Relaxed crystal structures

GdTiMoO6 (Pna21), relaxed in r2SCAN+U:
{"group": "Pna2_1", "cell": {"a": 10.97, "b": 5.265, "c": 7.383}, "sites": [["Gd", "4a", 0.4528, 0.0397, 0.25], ["Ti", "4a", 0.3541, 0.5546, 0.5114], ["Mo", "4a", 0.363, 0.5438, 0.9982], ["O", "4a", 0.2919, 0.8779, 0.4347], ["O", "4a", 0.2854, 0.8837, 0.0627], ["O", "4a", 0.5265, 0.7456, 0.4558], ["O", "4a", 0.5265, 0.728, 0.0381], ["O", "4a", 0.6188, 0.3293, 0.2548], ["O", "4a", 0.3562, 0.4539, 0.2419]]}

CaGdTiMoO6 (P21), relaxed in r2SCAN+U:
{"group": "P2_1", "cell": {"a": 5.712, "b": 5.451, "c": 7.72, "beta": 89.79}, "sites": [["Gd", "2a", 0.814, 0.985, 0.2589], ["Ca", "2a", 0.6906, 0.0128, 0.748], ["Ti", "2a", 0.7526, 0.5219, 0.0032], ["Mo", "2a", 0.7469, 0.4938, 0.4984], ["O", "2a", 0.2179, 0.0889, 0.2374], ["O", "2a", 0.2868, 0.8857, 0.7667], ["O", "2a", 0.0312, 0.7031, 0.0547], ["O", "2a", 0.4457, 0.2929, 0.945], ["O", "2a", 0.0584, 0.6798, 0.4511], ["O", "2a", 0.436, 0.3137, 0.554]]}

NaGdTiMoO6 (P21), relaxed in r2SCAN+U:
{"group": "P2_1", "cell": {"a": 5.536, "b": 5.365, "c": 7.779, "beta": 89.28}, "sites": [["Gd", "2a", 0.8109, 0.987, 0.2377], ["Na", "2a", 0.7157, 0.0036, 0.7604], ["Ti", "2a", 0.7369, 0.4888, -0.0017], ["Mo", "2a", 0.743, 0.497, 0.5022], ["O", "2a", 0.2216, 0.0797, 0.2418], ["O", "2a", 0.2781, 0.9038, 0.7575], ["O", "2a", 0.0373, 0.7185, 0.0379], ["O", "2a", 0.4511, 0.3029, 0.9524], ["O", "2a", 0.0368, 0.7076, 0.4475], ["O", "2a", 0.4455, 0.3086, 0.5567]]}

CmTiMoO6 (Pna21), relaxed in r2SCAN+U:
{"group": "Pna2_1", "cell": {"a": 10.981, "b": 5.334, "c": 7.437}, "sites": [["Cm", "4a", 0.4522, 0.0377, 0.25], ["Ti", "4a", 0.3542, 0.5551, 0.5139], ["Mo", "4a", 0.3629, 0.543, 1], ["O", "4a", 0.2911, 0.8747, 0.4379], ["O", "4a", 0.2842, 0.8809, 0.0592], ["O", "4a", 0.5266, 0.7417, 0.4568], ["O", "4a", 0.5269, 0.7248, 0.0368], ["O", "4a", 0.6205, 0.3344, 0.2553], ["O", "4a", 0.3562, 0.4611, 0.2413]]}

GdTiMoO6 (P212121), relaxed in r2SCAN+U:
{"group": "P2_12_12_1", "cell": {"a": 10.929, "b": 5.26, "c": 7.408}, "sites": [["Gd", "4a", 0.7039, 0.0397, 0.5041], ["Ti", "4a", 0.6043, 0.5527, 0.7698], ["Mo", "4a", 0.612, 0.5438, 0.2557], ["O", "4a", 0.5386, 0.8798, 0.6902], ["O", "4a", 0.5396, 0.8841, 0.3203], ["O", "4a", 0.7742, 0.7437, 0.7111], ["O", "4a", 0.7784, 0.7288, 0.2919], ["O", "4a", 0.8691, 0.3298, 0.5076], ["O", "4a", 0.6055, 0.453, 0.4965]]}

GdTiMoO6 (P21/c), relaxed in r2SCAN+U:
{"group": "P2_1/n", "cell": {"a": 5.266, "b": 10.938, "c": 7.403, "beta": 89.2}, "sites": [["Gd", "4e", 0.0385, 0.4526, 0.2535], ["Ti", "4e", 0.5504, 0.3619, 0.5177], ["Mo", "4e", 0.5498, 0.3574, 1.0037], ["O", "4e", 0.8771, 0.2927, 0.4375], ["O", "4e", 0.8831, 0.2838, 0.0654], ["O", "4e", 0.7333, 0.5261, 0.4614], ["O", "4e", 0.7405, 0.5253, 0.0435], ["O", "4e", 0.3296, 0.6182, 0.2423], ["O", "4e", 0.4526, 0.3563, 0.2441]]}

GdTiMoO6 (Pmc21), relaxed in r2SCAN+U:
{"group": "Pmc2_1", "cell": {"a": 7.406, "b": 5.221, "c": 11.023}, "sites": [["Gd", "2a", 0, 0.2048, 0], ["Gd", "2b", 0.5, 0.2939, 0.0867], ["Ti", "4c", 0.2599, 0.2772, 0.403], ["Mo", "4c", 0.2421, 0.2157, 0.6893], ["O", "2a", 0, 0.0759, 0.6601], ["O", "2a", 0, 0.198, 0.4006], ["O", "2b", 0.5, 0.3147, 0.6858], ["O", "2b", 0.5, 0.4173, 0.4236], ["O", "4c", 0.1874, 0.3587, 0.8329], ["O", "4c", 0.2099, 0.4822, 0.5679], ["O", "4c", 0.2904, 0.0115, 0.5182], ["O", "4c", 0.3118, 0.1281, 0.2539]]}

GdTiMoO6 (P21/m), relaxed in r2SCAN+U:
{"group": "P2_1/m", "cell": {"a": 5.238, "b": 7.388, "c": 11.026, "beta": 90.37}, "sites": [["Gd", "2e", 0.0359, 0.25, 0.0494], ["Gd", "2e", 0.446, 0.25, 0.5374], ["Ti", "4f", 0.0257, 0.0082, 0.3621], ["Mo", "4f", 0.4653, 0.0099, 0.8519], ["O", "2e", 0.05, 0.25, 0.6421], ["O", "2e", 0.1685, 0.25, 0.3778], ["O", "2e", 0.3211, 0.25, 0.8846], ["O", "2e", 0.4363, 0.25, 0.1419], ["O", "4f", 0.1224, 0.5607, 0.7888], ["O", "4f", 0.2377, 0.5399, 0.526], ["O", "4f", 0.2672, 0.5415, 0.0237], ["O", "4f", 0.3916, 0.5639, 0.2896]]}
